Relaxed structures: InAs0.5625Sb0.4375/InAs0.6875Sb0.3125 on InAs0.6875Sb0.3125(001)

Each layer is strained to the substrate's lattice, and an alloy is one quasirandom cell.

Bulk InAs0.5625Sb0.4375, strained in its (001) plane (9 As, 16 In and 7 Sb atoms), relaxed in r2SCAN+rVV10:
32
Lattice="8.8021 0 0 0 8.8021 0 0 0 12.6652" pbc="T T T"
In 0.105 0.104 0.787
In 0.021 4.305 0.876
In 4.286 8.8 0.902
In 4.391 4.394 0.986
As 2.156 0.034 2.437
Sb 6.634 0.024 2.421
As 2.169 4.37 2.431
As 6.641 4.36 2.433
In 2.106 6.599 3.862
In 2.191 2.208 3.963
In 6.713 6.507 3.983
In 6.604 2.279 4.081
As 0.043 2.215 5.512
As 4.352 2.217 5.507
As 0.056 6.587 5.516
Sb 4.364 6.589 5.516
In 0.085 0.005 6.994
In 0.1 4.397 7.013
In 4.307 0.11 7.096
In 4.294 4.296 7.119
As 2.161 0.037 8.645
As 2.16 4.366 8.65
Sb 6.63 0.042 8.655
Sb 6.631 4.362 8.656
In 2.191 6.591 10.091
In 2.107 2.215 10.204
In 6.594 6.605 10.294
In 6.717 2.201 10.413
As 0.073 2.227 11.903
Sb 4.353 2.219 11.901
Sb 0.055 6.585 11.896
Sb 4.333 6.577 11.9

A superlattice of the two layers (33 As, 48 In and 15 Sb atoms), relaxed in r2SCAN:
96
Lattice="8.8021 0 0 0 8.8021 0 0 0 37.6621" pbc="T T T"
In 0.074 0.024 0.729
In 4.319 8.783 0.749
In 0.014 4.373 0.864
In 4.389 4.414 0.879
As 2.186 0.014 2.319
Sb 6.61 0.004 2.366
As 2.191 4.389 2.372
As 6.614 4.38 2.384
In 2.135 6.611 3.815
In 2.198 2.195 3.876
In 6.598 2.277 4.012
In 6.694 6.506 3.957
As 0.047 2.21 5.449
As 4.347 2.214 5.459
As 0.065 6.59 5.464
Sb 4.362 6.594 5.512
In 0.083 0.006 6.96
In 0.097 4.393 6.974
In 4.306 0.121 7.08
In 4.291 4.286 7.097
As 2.157 0.038 8.63
Sb 6.634 0.046 8.643
As 2.154 4.361 8.633
Sb 6.633 4.359 8.647
In 2.188 6.59 10.087
In 2.111 2.211 10.204
In 6.59 6.609 10.296
In 6.723 2.198 10.42
As 0.081 2.221 11.917
Sb 4.354 2.211 11.92
Sb 0.055 6.591 11.91
Sb 4.326 6.584 11.915
In 0.116 0.108 13.492
In 0.02 4.303 13.556
In 4.27 8.8 13.613
In 4.39 4.396 13.671
Sb 6.635 0.029 15.123
As 2.164 4.366 15.124
As 6.644 4.355 15.12
As 2.15 0.04 15.186
In 2.087 6.572 16.596
In 2.196 2.24 16.716
In 6.735 6.5 16.674
In 6.597 2.284 16.792
Sb 4.384 6.56 18.2
As 0.023 2.246 18.264
As 4.371 2.255 18.262
As 0.037 6.555 18.267
In 0.073 0.005 19.7
In 4.316 0.08 19.757
In 0.026 4.394 19.845
In 4.382 4.336 19.905
As 2.183 0.01 21.308
Sb 6.609 0.007 21.346
As 2.189 4.392 21.401
As 6.616 4.389 21.371
In 2.182 2.171 22.864
In 2.21 6.631 22.854
In 6.617 2.28 22.968
In 6.591 6.516 22.956
As 0.032 2.192 24.422
As 4.368 2.192 24.393
As 0.031 6.612 24.394
As 4.368 6.61 24.435
In 0.095 4.408 25.869
In 4.301 4.378 25.894
In 0.006 8.797 25.933
In 4.396 0.025 25.954
As 2.187 0.019 27.466
As 6.618 0.033 27.46
As 2.183 4.375 27.465
Sb 6.614 4.386 27.484
In 2.197 6.588 28.921
In 2.123 2.207 29.017
In 6.601 6.717 29.035
In 6.701 2.104 29.128
As 0.046 2.198 30.69
Sb 4.375 2.192 30.696
Sb 0.037 6.607 30.688
Sb 4.361 6.603 30.687
In 0.122 0.092 32.296
In 8.798 4.313 32.325
In 4.416 4.399 32.414
In 4.266 8.796 32.393
Sb 6.619 0.008 33.903
As 2.185 4.386 33.863
As 6.626 4.382 33.905
As 2.169 0.013 33.978
In 2.216 2.247 35.434
In 2.172 6.552 35.418
In 6.584 2.283 35.519
In 6.628 6.509 35.501
As 0.026 2.246 36.945
As 4.374 6.553 36.943
As 4.373 2.242 36.995
As 0.026 6.554 36.993
